Relaxed structures from a DFT study of interstitial H in amorphous In2O3

They can include metastable forms and reference structures, such as a clean host or a free molecule. Learned potentials proposed many of the starting structures, and made any amorphous part.

A periodic cell (72 In and 108 O atoms), relaxed in r2SCAN:
180
Lattice="13.5936 0 0 0 13.5936 0 0 0 13.5936" pbc="T T T"
O 6.31 3.667 0.085
O 9.861 4.436 0.051
O 3.658 2.881 0.204
In 10.822 8.897 0.201
O 3.464 11.505 0.183
O 0.097 12.377 0.303
In 11.63 12.964 0.36
In 7.304 10.142 0.537
O 8.258 11.894 0.486
O 12.789 4.683 0.687
O 1.204 6.673 0.689
O 4.043 8.585 0.674
In 5.69 7.274 0.796
O 12.055 1.46 0.942
O 9.633 0.384 0.986
In 7.986 4.779 1.031
O 11.88 7.19 1.095
O 5.461 0.647 1.153
In 4.661 4.428 1.284
O 13.479 9.672 1.442
O 2.488 0.103 1.548
In 2.348 9.848 1.501
In 0.419 0.826 1.595
O 1.261 2.742 1.626
In 10.98 5.364 1.596
In 1.111 4.729 1.723
O 7.041 8.533 1.83
In 4.362 12.444 1.836
In 10.194 2.118 2.001
O 8.242 2.929 2.127
O 6.237 5.617 2.105
O 10.261 9.508 2.123
In 3.186 1.949 2.161
O 9.173 6.208 2.228
O 5.992 11.009 2.18
In 13.591 7.654 2.272
In 9.117 12.318 2.299
O 3.074 5.122 2.448
O 11.238 12.213 2.427
In 6.647 1.691 2.54
O 11.082 3.779 2.922
In 12.09 10.273 2.906
O 4.965 2.894 2.959
In 8.914 8.121 2.964
O 3.142 11.024 2.984
O 1.856 8.432 3.075
O 7.852 0.158 3.392
O 0.54 5.871 3.405
O 13.411 0.725 3.515
In 5.754 9.213 3.48
O 4.698 7.434 3.736
O 8.38 10.988 3.763
O 4.799 13.225 3.788
In 2.801 6.638 3.886
O 12.692 8.494 4.041
In 6.569 12.136 4.04
O 10.432 1.329 4.137
O 2.475 2.193 4.103
In 6.326 6.053 4.131
In 11.872 13.179 4.25
O 7.311 7.937 4.39
O 13.07 11.275 4.475
In 11.284 3.141 4.847
O 9.895 8.526 4.855
In 0.987 9.147 4.91
In 3.548 11.856 4.877
In 4.014 3.164 4.986
O 5.44 10.557 5.033
In 0.851 1.487 5.188
In 8.762 0.592 5.341
O 13.275 3.282 5.324
O 5.221 4.809 5.426
In 0.554 5.134 5.365
O 7.882 5.414 5.401
In 9.423 10.529 5.526
O 10.279 12.466 5.548
O 2.6 4.81 5.551
O 1.992 13.198 5.561
O 1.811 7.338 5.723
O 7.254 2.105 5.77
In 11.609 8.106 5.985
O 2.166 10.531 5.977
O 7.159 12.75 6.05
O 12.82 0.148 6.087
In 8.452 7.313 6.172
In 0.462 11.912 6.224
O 4.393 1.651 6.379
O 12.854 6.29 6.492
O 10.512 3.824 6.586
In 6.831 4.052 6.608
O 13.283 9.208 6.687
O 7.933 9.528 6.728
O 4.417 12.197 6.941
In 6.12 0.779 7.01
In 6.276 10.961 7.016
O 1.488 1.817 7.231
In 3.532 5.579 7.248
O 10.295 6.979 7.219
O 10.642 9.978 7.238
In 2.993 0.332 7.301
O 9.382 0.723 7.342
In 11.325 13.302 7.478
In 0.695 7.57 7.632
In 11.497 5.279 7.799
O 7.419 6.763 7.921
In 3.204 10.494 7.911
O 4.843 4.142 7.97
O 13.02 11.83 8.038
In 9.747 2.68 8.196
O 5.141 9.765 8.317
O 11.663 1.661 8.434
O 7.758 3.606 8.414
O 4.184 7.13 8.383
In 0.108 2.243 8.65
O 1.784 6.021 8.608
In 8.988 9.707 8.568
In 12.302 9.947 8.642
O 2.275 12.297 8.641
O 1.848 9.104 8.691
O 7.632 11.433 8.681
O 13.145 4.242 8.762
O 6.797 0.783 8.96
O 4.01 0.906 9.043
In 5.98 7.877 8.955
O 12.649 7.895 9.016
In 8.572 13.27 9.181
O 10.193 4.553 9.297
In 4.045 2.921 9.358
In 8.241 5.514 9.407
O 10.619 12.618 9.351
In 2.707 7.605 9.84
In 0.51 12.373 9.869
O 7.545 9.001 9.973
O 10.518 9.576 10.019
O 13.484 0.736 10.14
O 9.292 1.55 10.051
O 2.128 3.198 10.112
In 7.324 2.373 10.333
In 0.737 4.961 10.307
In 3.632 13.025 10.394
In 11.364 1.062 10.516
O 6.54 6.49 10.523
In 11.362 7.609 10.604
In 6.788 10.879 10.656
O 12.856 10.921 10.736
O 9.496 6.691 10.89
O 4.83 11.449 10.87
O 5.348 3.158 11.017
O 8.072 4.197 11.166
In 10.686 11.379 11.165
O 8.496 12.039 11.15
O 12.152 5.715 11.277
O 1.978 12.071 11.332
O 1.453 6.699 11.371
O 3.897 8.271 11.353
In 10.258 4.52 11.531
O 11.501 2.812 11.639
In 7.878 7.787 11.752
O 7.107 1.081 12.047
In 6.118 4.986 11.96
O 3.577 0.797 12.05
O 10.734 13.362 12.081
In 2.266 2.581 12.191
O 0.832 4.127 12.289
O 12.342 8.387 12.339
O 6.243 9.667 12.419
In 4.066 10.082 12.367
In 8.607 13.481 12.747
In 13.489 10.309 12.809
In 5.348 1.775 12.933
In 13.229 6.407 12.906
O 0.813 1.287 12.969
In 2.788 7.309 12.972
In 12.899 2.88 13.141
O 8.906 9.014 13.065
O 1.809 9.428 13.057
In 2.038 13.058 13.131
O 4.425 5.887 13.245
O 7.226 6.396 13.224
O 11.372 10.899 13.159

A periodic cell (1 H, 72 In and 108 O atoms, charge +1), relaxed in r2SCAN:
181
Lattice="13.5936 0 0 0 13.5936 0 0 0 13.5936" pbc="T T T"
O 6.342 3.69 0.001
O 9.807 4.343 0.056
In 10.753 8.902 0.185
O 3.413 11.552 0.23
O 3.668 2.848 0.267
O 0.114 12.412 0.31
In 11.634 12.978 0.329
O 8.414 11.804 0.384
In 7.25 10.164 0.475
O 12.717 4.702 0.685
O 1.155 6.758 0.723
In 5.694 7.272 0.738
O 9.57 0.438 0.948
O 12.052 1.468 0.925
In 7.95 4.879 0.94
O 4.01 8.56 0.987
O 11.881 7.229 1.096
O 5.667 0.614 1.226
In 4.709 4.392 1.283
O 13.554 9.719 1.479
In 2.251 9.915 1.518
O 2.552 0.191 1.634
In 0.426 0.848 1.597
In 1.089 4.767 1.609
In 10.922 5.408 1.569
O 1.196 2.78 1.791
O 6.899 8.601 1.832
In 4.416 12.557 1.798
In 10.208 2.101 1.96
O 5.996 11.1 2.043
O 6.238 5.638 2.068
O 9.131 6.349 2.054
O 10.292 9.515 2.106
In 9.169 12.258 2.222
O 3.051 5.159 2.266
In 13.575 7.682 2.317
In 3.088 2.09 2.384
O 8.125 2.99 2.392
O 11.279 12.23 2.383
O 10.895 3.815 2.923
In 12.102 10.27 2.93
O 4.923 2.923 2.986
In 8.802 8.248 2.963
O 3.38 10.883 3.003
In 6.408 1.476 3.067
In 5.125 9.344 3.098
H 8.331 3.487 3.204
O 1.865 8.451 3.157
O 7.926 0.004 3.355
O 0.549 5.888 3.367
O 13.455 0.752 3.524
O 8.483 10.853 3.673
In 2.799 6.595 3.775
O 4.661 7.441 3.827
O 4.977 13.258 3.79
In 6.666 11.926 3.954
O 10.469 1.296 4.072
In 6.329 6.109 4.112
O 12.746 8.517 4.091
In 11.933 13.165 4.216
O 2.479 2.348 4.348
O 7.359 7.878 4.427
O 13.133 11.307 4.438
In 11.266 3.112 4.815
O 9.963 8.529 4.826
O 5.404 10.497 4.909
In 3.638 11.894 4.913
In 1.055 9.124 5.005
O 8.152 5.322 5.065
In 0.831 1.494 5.246
In 8.857 0.409 5.268
O 13.228 3.293 5.349
In 0.517 5.125 5.298
O 2.61 5.055 5.322
O 7.241 1.882 5.364
In 3.943 3.297 5.43
O 5.503 4.667 5.392
In 9.439 10.486 5.521
O 10.355 12.399 5.51
O 2.044 13.2 5.546
O 1.928 7.434 6.004
In 11.634 8.112 6.004
O 2.22 10.565 6.011
O 7.266 12.564 5.974
O 12.836 0.139 6.071
In 8.53 7.229 6.071
In 7.269 3.869 6.193
In 0.497 11.912 6.224
O 4.475 1.482 6.309
O 10.434 3.767 6.545
O 12.893 6.299 6.493
O 13.274 9.284 6.706
O 7.962 9.469 6.707
In 6.148 0.548 6.884
In 6.28 10.811 6.914
O 4.526 12.209 6.953
In 3.169 5.926 7.202
O 10.325 6.921 7.186
In 3.009 0.345 7.316
O 9.388 0.684 7.283
O 1.45 1.77 7.289
O 10.622 9.971 7.267
O 3.877 4.019 7.527
In 11.359 13.295 7.48
In 11.504 5.212 7.742
In 0.621 7.687 7.749
O 7.435 6.686 7.79
In 3.228 10.511 7.972
O 13.044 11.867 8.045
O 5.105 9.594 8.129
In 9.757 2.613 8.2
O 7.715 3.526 8.194
O 11.679 1.633 8.454
In 8.948 9.694 8.566
O 7.569 11.386 8.648
O 2.297 12.325 8.641
O 1.626 6.138 8.746
O 4.182 6.903 8.678
In 12.226 10.038 8.683
O 6.788 0.72 8.839
In 0.143 2.249 8.771
O 13.107 4.232 8.796
In 5.996 7.791 8.842
O 1.878 9.155 8.813
O 12.575 7.995 9.036
O 3.945 1.013 9.069
In 8.554 13.213 9.138
O 10.165 4.499 9.243
In 3.84 3.045 9.267
In 8.208 5.417 9.28
O 10.601 12.573 9.329
O 7.478 8.974 9.948
In 0.539 12.367 9.888
O 9.235 1.508 10.022
In 2.68 7.63 9.979
O 10.443 9.577 10.062
O 13.459 0.704 10.215
In 7.205 2.31 10.23
O 1.954 3.177 10.17
In 0.639 5.001 10.391
O 6.591 6.442 10.425
In 3.638 13.116 10.393
In 11.329 1.032 10.514
In 11.329 7.605 10.604
In 6.724 10.877 10.618
O 4.714 11.396 10.604
O 12.833 10.95 10.744
O 5.276 3.269 10.797
O 9.512 6.607 10.854
O 8.031 4.121 11.041
O 8.436 12.056 11.111
In 10.617 11.377 11.189
O 12.16 5.712 11.288
O 2.025 12.079 11.364
In 10.206 4.481 11.484
O 1.413 6.727 11.485
O 3.866 8.314 11.501
O 11.495 2.812 11.608
In 7.913 7.73 11.65
In 6.072 4.977 11.862
O 7.006 1.056 11.978
O 3.608 0.804 12.109
O 10.683 13.358 12.079
In 2.304 2.619 12.241
In 3.898 10.25 12.247
O 12.292 8.417 12.334
O 0.871 4.166 12.423
O 6.081 9.874 12.411
In 8.537 13.493 12.725
In 13.465 10.324 12.799
In 13.192 6.485 12.93
O 0.842 1.339 13.029
O 8.838 8.99 13.01
In 5.379 1.744 13.085
In 12.877 2.905 13.124
O 7.198 6.402 13.126
In 2.79 7.342 13.085
O 1.811 9.482 13.056
O 4.427 5.902 13.22
O 11.375 10.904 13.164
In 2.048 13.117 13.161

A periodic cell (1 H, 72 In and 108 O atoms, charge +1), relaxed in HSE06:
181
Lattice="13.5936 0 0 0 13.5936 0 0 0 13.5936" pbc="T T T"
O 9.798 4.422 -0.001
O 3.664 2.853 0.217
In 10.79 8.912 0.194
O 3.455 11.545 0.201
O 0.11 12.437 0.342
In 11.643 12.974 0.344
O 8.34 11.835 0.449
In 7.287 10.138 0.523
O 12.735 4.67 0.683
O 1.14 6.727 0.686
In 5.663 7.284 0.714
O 3.995 8.556 0.748
O 12.058 1.46 0.939
In 7.938 4.882 0.871
O 9.572 0.427 0.971
O 5.672 0.494 1.117
O 11.861 7.186 1.093
In 4.696 4.396 1.216
In 10.934 5.353 1.543
O 13.489 9.689 1.476
In 2.343 9.876 1.542
O 2.561 0.227 1.594
In 0.442 0.858 1.608
In 1.098 4.764 1.615
O 1.218 2.788 1.836
O 7.017 8.51 1.787
In 4.393 12.478 1.821
In 10.243 2.054 1.999
O 6.231 5.635 2.03
O 9.14 6.231 2.11
O 10.286 9.477 2.124
O 3.066 5.179 2.242
O 5.99 10.972 2.172
O 8.143 2.945 2.31
In 13.574 7.68 2.277
In 9.14 12.289 2.26
In 3.101 2.086 2.388
O 11.243 12.228 2.395
In 6.415 1.443 2.838
O 4.97 2.883 2.834
O 10.905 3.784 2.924
In 8.898 8.114 2.937
In 12.093 10.275 2.915
O 3.149 11.107 2.977
H 8.317 3.424 3.131
O 1.865 8.432 3.136
O 7.905 0.072 3.384
O 0.569 5.897 3.354
In 5.733 9.162 3.446
O 13.467 0.734 3.535
O 8.439 10.948 3.734
In 2.815 6.598 3.756
O 4.7 7.392 3.815
O 4.951 13.278 3.751
In 6.622 12.027 4.017
O 10.488 1.299 4.092
In 6.325 6.026 4.076
O 12.721 8.49 4.059
In 11.927 13.164 4.223
O 7.301 7.927 4.348
O 2.551 2.313 4.372
O 13.036 11.299 4.465
In 11.322 3.102 4.814
O 9.899 8.524 4.833
In 3.569 11.869 4.873
In 1.009 9.08 4.983
O 5.426 10.533 4.978
O 8.119 5.468 5.101
In 0.868 1.479 5.244
In 8.872 0.436 5.298
O 13.282 3.299 5.313
O 5.556 4.555 5.337
In 0.547 5.145 5.28
O 2.644 5.054 5.326
O 7.386 1.971 5.514
In 3.945 3.269 5.521
In 9.424 10.51 5.528
O 10.328 12.425 5.52
O 2.018 13.186 5.575
In 11.608 8.058 5.947
O 1.863 7.389 5.964
O 2.129 10.534 5.965
O 7.191 12.666 6.028
O 12.818 0.144 6.077
In 8.476 7.333 6.11
In 7.349 3.952 6.217
In 0.458 11.91 6.203
O 4.502 1.455 6.376
O 10.45 3.749 6.524
O 12.872 6.257 6.47
O 13.204 9.226 6.675
O 7.919 9.531 6.71
In 6.28 0.765 6.937
O 4.378 12.094 6.921
In 6.237 10.91 6.991
O 10.313 6.902 7.126
In 3.138 5.904 7.22
In 3.032 0.277 7.335
O 9.39 0.681 7.322
O 1.472 1.734 7.292
O 10.563 9.99 7.27
In 11.357 13.316 7.498
O 3.884 4.017 7.563
In 11.493 5.202 7.724
In 0.568 7.662 7.725
O 7.423 6.752 7.817
In 3.171 10.477 7.901
O 13.021 11.841 8.029
In 9.757 2.628 8.204
O 7.752 3.595 8.2
O 5.087 9.636 8.177
O 11.671 1.652 8.451
O 4.156 6.948 8.624
In 8.918 9.748 8.58
In 12.192 10.023 8.645
In 0.14 2.238 8.736
O 1.601 6.135 8.717
O 1.841 9.121 8.736
O 7.557 11.436 8.688
O 2.28 12.277 8.674
O 13.106 4.216 8.794
O 6.823 0.79 8.901
In 5.965 7.829 8.87
O 12.548 8.002 9.035
O 3.933 0.948 9.096
O 10.168 4.529 9.228
In 8.565 13.246 9.184
In 3.858 2.976 9.271
In 8.216 5.471 9.293
O 10.604 12.611 9.352
In 2.644 7.643 9.93
In 0.511 12.368 9.882
O 9.257 1.543 10.033
O 7.474 9.008 9.955
O 10.439 9.615 10.048
O 13.434 0.707 10.175
O 1.989 3.178 10.164
In 7.251 2.351 10.296
In 0.647 4.978 10.372
O 6.582 6.476 10.425
In 3.611 13.055 10.427
In 11.33 1.051 10.523
In 11.321 7.639 10.614
In 6.748 10.887 10.674
O 5.307 3.285 10.761
O 9.496 6.661 10.822
O 12.831 10.951 10.751
O 4.777 11.433 10.804
O 8.049 4.173 11.039
O 8.45 12.065 11.142
In 10.664 11.397 11.186
O 12.133 5.733 11.284
O 1.4 6.714 11.44
O 3.821 8.317 11.435
O 1.954 12.145 11.376
In 10.225 4.511 11.459
O 11.48 2.819 11.621
In 7.907 7.769 11.665
In 6.054 5.001 11.837
O 7.053 1.096 12.021
O 3.595 0.811 12.088
O 10.691 13.367 12.099
In 2.286 2.606 12.224
O 12.293 8.41 12.343
O 0.841 4.145 12.373
O 6.178 9.753 12.441
In 4.014 10.142 12.366
In 13.481 10.337 12.823
In 8.543 13.484 12.753
In 13.174 6.463 12.916
O 0.833 1.354 13.044
In 5.349 1.718 13.047
In 2.761 7.319 13.018
O 8.883 8.98 13.032
In 12.874 2.889 13.112
O 7.174 6.424 13.113
O 1.785 9.49 13.11
O 4.421 5.893 13.176
O 11.387 10.912 13.168
In 2.058 13.111 13.181
O 6.335 3.694 13.55

A periodic cell (1 H, 72 In and 108 O atoms, charge +1), relaxed in r2SCAN:
181
Lattice="13.5936 0 0 0 13.5936 0 0 0 13.5936" pbc="T T T"
O 9.827 4.369 0.024
In 10.774 8.917 0.208
O 3.425 11.517 0.225
O 3.67 2.777 0.277
O 0.092 12.357 0.281
In 11.638 12.979 0.329
O 8.386 11.801 0.411
In 7.251 10.157 0.521
O 12.739 4.679 0.667
O 1.142 6.724 0.686
In 5.667 7.221 0.728
O 3.988 8.502 0.782
O 9.65 0.357 0.947
O 12.058 1.469 0.939
In 7.946 4.719 1.005
O 11.837 7.19 1.084
O 5.671 0.526 1.185
In 4.671 4.355 1.259
O 13.485 9.659 1.444
In 2.339 9.83 1.516
O 2.529 0.15 1.63
In 0.434 0.883 1.611
In 1.119 4.735 1.59
In 10.926 5.35 1.57
O 6.958 8.518 1.757
In 4.4 12.469 1.837
O 1.273 2.763 1.866
In 10.151 2.099 1.965
O 6.213 5.6 2.058
O 9.123 6.235 2.116
O 10.252 9.501 2.132
O 8.199 2.899 2.155
O 3.06 5.219 2.243
O 6.02 11.017 2.155
In 9.162 12.247 2.247
In 13.551 7.639 2.271
In 3.157 1.981 2.437
O 11.289 12.193 2.41
In 6.632 1.636 2.756
O 4.973 2.892 2.931
O 11.038 3.764 2.903
In 8.817 8.129 2.904
In 12.098 10.259 2.9
O 3.294 10.893 3.002
O 1.798 8.429 3.123
O 7.924 0.044 3.348
O 0.529 5.848 3.357
In 5.547 9.23 3.372
O 13.515 0.686 3.544
O 8.445 10.946 3.743
In 2.749 6.614 3.787
O 4.633 7.406 3.832
O 4.846 13.214 3.797
O 12.671 8.457 4.05
In 6.611 12.062 4.016
O 10.513 1.218 4.052
In 6.272 6.059 4.088
In 11.965 13.131 4.22
O 7.177 8.03 4.287
O 2.532 2.355 4.388
O 13.162 11.204 4.471
In 11.232 3.066 4.809
O 9.837 8.475 4.823
In 0.964 9.167 4.942
In 3.575 11.832 4.886
O 5.418 10.551 4.998
O 8.104 5.673 5.149
In 8.897 0.419 5.26
In 0.87 1.481 5.255
In 0.519 5.038 5.265
O 2.631 5.038 5.322
O 7.363 1.925 5.387
O 13.175 3.237 5.437
In 4.045 3.28 5.442
O 5.679 4.542 5.378
In 9.437 10.505 5.526
O 10.4 12.368 5.575
O 2.036 13.19 5.556
O 1.886 7.449 5.916
In 11.587 7.977 5.865
In 7.642 3.891 6.048
O 2.135 10.525 6.016
O 7.221 12.673 6.031
O 12.85 0.135 6.079
In 8.273 7.538 6.056
O 9.922 3.632 6.263
H 10.065 5.686 6.297
In 0.499 11.932 6.254
O 4.507 1.468 6.356
O 12.9 6.233 6.477
O 7.865 9.62 6.642
O 13.144 9.182 6.711
O 10.263 6.486 6.832
In 6.3 0.797 6.889
In 6.212 10.953 7.007
O 4.37 12.105 6.98
In 3.163 5.891 7.191
O 10.487 9.613 7.239
In 3.056 0.286 7.313
O 9.39 0.681 7.297
O 1.501 1.746 7.295
O 3.891 4.004 7.534
In 11.358 13.327 7.481
In 0.623 7.663 7.667
In 3.169 10.482 7.952
O 12.94 11.774 7.998
O 7.777 7.237 8.075
In 9.781 2.679 8.16
O 7.749 3.674 8.169
In 11.796 5.519 8.19
O 5.073 9.622 8.186
O 11.691 1.698 8.4
O 4.179 6.927 8.614
In 8.779 9.495 8.589
In 12.109 9.923 8.576
O 2.196 12.283 8.632
O 1.616 6.135 8.705
O 7.564 11.363 8.701
In 0.178 2.187 8.757
O 1.775 9.13 8.783
O 6.823 0.774 8.87
O 13.223 4.185 8.898
O 12.317 7.6 8.862
In 5.922 7.878 9.024
O 3.94 0.934 9.093
In 8.563 13.211 9.13
In 3.897 2.969 9.244
O 10.237 4.568 9.188
In 8.233 5.481 9.28
O 10.607 12.588 9.325
In 2.657 7.633 9.927
In 0.452 12.274 9.86
O 9.273 1.55 9.976
O 10.411 9.541 10.001
O 7.397 9.031 10.134
O 13.415 0.637 10.157
O 2.031 3.127 10.195
In 7.264 2.332 10.262
In 0.786 4.932 10.443
O 6.577 6.402 10.417
In 3.541 13.047 10.407
In 11.32 1.041 10.489
In 11.297 7.646 10.689
O 12.787 10.799 10.66
In 6.71 10.952 10.707
O 4.684 11.383 10.678
O 5.317 3.231 10.78
O 9.489 6.624 10.846
O 8.084 4.143 11.027
O 8.461 12.076 11.122
In 10.625 11.362 11.153
O 12.131 5.714 11.275
O 1.415 6.712 11.444
O 3.896 8.273 11.406
O 1.91 12.062 11.371
In 10.215 4.485 11.5
O 11.517 2.818 11.576
In 7.902 7.698 11.729
In 6.076 4.939 11.871
O 7.057 1.053 11.986
O 3.59 0.743 12.114
O 10.714 13.35 12.056
In 2.323 2.554 12.265
In 3.936 10.153 12.311
O 12.319 8.403 12.351
O 0.912 4.13 12.45
O 6.081 9.884 12.472
In 8.57 13.481 12.749
In 13.483 10.326 12.814
In 13.17 6.44 12.925
O 0.821 1.316 13.043
In 2.791 7.282 13.026
O 8.867 8.979 13.03
O 1.809 9.448 13.049
In 5.373 1.679 13.056
In 12.866 2.881 13.116
O 7.195 6.335 13.148
O 11.369 10.895 13.133
O 4.415 5.835 13.17
In 2.033 13.062 13.188
O 6.304 3.634 13.572

A periodic cell (1 H, 72 In and 108 O atoms, charge +1), relaxed in HSE06:
181
Lattice="13.5936 0 0 0 13.5936 0 0 0 13.5936" pbc="T T T"
O 3.679 2.798 0.243
In 10.788 8.912 0.216
O 3.429 11.527 0.205
O 0.082 12.336 0.241
In 11.648 12.971 0.331
O 8.338 11.818 0.45
In 7.266 10.142 0.542
O 12.755 4.655 0.677
O 1.133 6.71 0.675
In 5.673 7.225 0.723
O 3.999 8.516 0.755
O 9.658 0.35 0.945
O 12.067 1.461 0.938
In 7.949 4.728 0.975
O 5.66 0.487 1.135
O 11.845 7.164 1.087
In 4.67 4.365 1.23
O 13.447 9.645 1.465
In 2.332 9.825 1.524
O 2.522 0.184 1.609
In 0.445 0.937 1.625
In 1.12 4.744 1.614
In 10.933 5.327 1.555
O 6.983 8.5 1.763
In 4.369 12.454 1.834
O 1.313 2.786 1.903
In 10.168 2.078 1.974
O 6.215 5.602 2.047
O 8.223 2.885 2.082
O 9.136 6.194 2.131
O 10.264 9.451 2.147
O 3.069 5.23 2.237
O 5.979 10.976 2.172
In 13.552 7.638 2.267
In 9.147 12.28 2.261
In 3.181 1.982 2.45
O 11.265 12.185 2.407
In 6.654 1.631 2.612
O 5.01 2.866 2.831
O 11.033 3.747 2.896
In 8.846 8.076 2.902
In 12.081 10.254 2.911
O 3.153 10.99 2.977
O 1.809 8.409 3.125
O 7.889 0.071 3.351
O 0.542 5.857 3.367
In 5.642 9.194 3.414
O 13.513 0.676 3.543
O 8.425 10.989 3.749
In 2.775 6.604 3.787
O 4.809 13.186 3.781
O 4.658 7.397 3.853
In 6.578 12.079 4.011
O 10.501 1.22 4.055
In 6.275 6.023 4.083
O 12.689 8.449 4.064
In 11.946 13.135 4.213
O 7.216 7.994 4.285
O 2.578 2.325 4.411
O 13.075 11.221 4.484
In 11.239 3.064 4.803
O 9.843 8.482 4.834
In 3.541 11.824 4.867
In 0.969 9.118 4.95
O 5.405 10.543 4.982
In 0.88 1.473 5.243
O 8.079 5.669 5.166
In 8.881 0.417 5.269
O 5.679 4.489 5.343
O 2.626 5.045 5.347
In 0.519 5.051 5.27
O 13.192 3.242 5.391
O 7.402 1.928 5.482
In 4.029 3.268 5.518
In 9.419 10.508 5.516
O 10.365 12.374 5.564
O 2.013 13.177 5.577
O 1.876 7.439 5.935
In 11.588 7.973 5.867
O 2.089 10.516 5.992
O 7.175 12.681 6.029
O 12.824 0.136 6.071
In 7.644 3.896 6.064
In 8.29 7.53 6.064
In 0.461 11.927 6.225
O 9.948 3.635 6.255
H 10.091 5.687 6.318
O 4.507 1.462 6.425
O 12.904 6.217 6.501
O 7.86 9.623 6.646
O 13.126 9.159 6.723
O 10.278 6.498 6.831
In 6.314 0.813 6.918
O 4.331 12.068 6.947
In 6.194 10.955 6.997
In 3.156 5.887 7.216
O 10.473 9.645 7.241
In 3.043 0.258 7.327
O 9.39 0.67 7.303
O 1.483 1.726 7.291
In 11.344 13.331 7.476
O 3.894 4.011 7.568
In 0.615 7.658 7.682
In 3.148 10.466 7.914
O 7.742 7.199 8.043
O 12.937 11.774 7.986
In 9.773 2.689 8.146
O 7.778 3.702 8.165
In 11.818 5.527 8.227
O 5.066 9.636 8.189
O 11.669 1.704 8.387
O 4.175 6.957 8.603
In 8.785 9.558 8.585
In 12.1 9.933 8.566
O 2.206 12.252 8.645
In 0.132 2.181 8.708
O 1.624 6.142 8.708
O 7.555 11.387 8.7
O 1.788 9.11 8.764
O 6.839 0.8 8.891
O 13.241 4.179 8.933
O 12.317 7.598 8.883
In 5.937 7.878 8.989
O 3.914 0.904 9.108
In 8.564 13.225 9.135
O 10.251 4.578 9.179
In 3.941 2.933 9.254
In 8.241 5.496 9.281
O 10.602 12.603 9.323
In 0.451 12.289 9.849
In 2.664 7.644 9.928
O 9.281 1.558 9.963
O 10.421 9.566 9.991
O 13.393 0.647 10.118
O 7.408 9.038 10.101
O 2.122 3.161 10.23
In 7.298 2.338 10.298
In 0.862 4.911 10.432
O 6.576 6.421 10.413
In 3.547 13.028 10.433
In 11.31 1.05 10.488
In 11.287 7.665 10.699
O 12.795 10.814 10.65
In 6.729 10.943 10.714
O 5.366 3.241 10.758
O 9.474 6.663 10.808
O 4.729 11.412 10.774
O 8.104 4.163 11.017
In 10.652 11.377 11.144
O 8.467 12.072 11.127
O 12.081 5.738 11.303
O 1.437 6.694 11.436
O 3.855 8.298 11.424
O 1.887 12.121 11.364
In 10.222 4.504 11.489
O 11.487 2.81 11.59
In 7.901 7.719 11.719
In 6.087 4.956 11.858
O 7.087 1.073 12.02
O 3.587 0.751 12.112
O 10.72 13.35 12.058
In 2.319 2.554 12.273
O 0.878 4.109 12.415
O 12.316 8.4 12.359
In 4.002 10.132 12.369
O 6.138 9.83 12.475
In 13.474 10.326 12.825
In 8.575 13.461 12.755
In 13.165 6.419 12.921
In 5.36 1.677 13.035
In 2.782 7.29 13.028
O 8.883 8.958 13.046
O 0.819 1.332 13.066
In 12.853 2.879 13.098
O 7.188 6.355 13.135
O 1.784 9.452 13.093
O 11.36 10.889 13.124
O 4.419 5.858 13.169
In 2.019 13.065 13.193
O 6.304 3.65 13.549
O 9.824 4.426 13.588
